Relaxed crystal structures

Ti3Fe3N (Fd-3m), relaxed in PBEsol:
{"group": "Fd-3m", "origin": 2, "cell": {"a": 10.888}, "sites": [["Ti", "48f", 0.4316, 0.125, 0.125], ["Fe", "16c", 0, 0, 0], ["Fe", "32e", 0.2016, 0.2016, 0.2016], ["N", "16d", 0.5, 0.5, 0.5]]}

Ti2Fe3SbTe (Fd-3m), relaxed in PBEsol:
{"group": "Fd-3m", "origin": 2, "cell": {"a": 11.841}, "sites": [["Fe", "48f", 0.3728, 0.125, 0.125], ["Te", "16c", 0, 0, 0], ["Ti", "32e", 0.2512, 0.2512, 0.2512], ["Sb", "16d", 0.5, 0.5, 0.5]]}

Ti2Fe3BiSb (Fd-3m), relaxed in PBEsol:
{"group": "Fd-3m", "origin": 2, "cell": {"a": 11.972}, "sites": [["Fe", "48f", 0.3801, 0.125, 0.125], ["Bi", "16c", 0, 0, 0], ["Ti", "32e", 0.2536, 0.2536, 0.2536], ["Sb", "16d", 0.5, 0.5, 0.5]]}
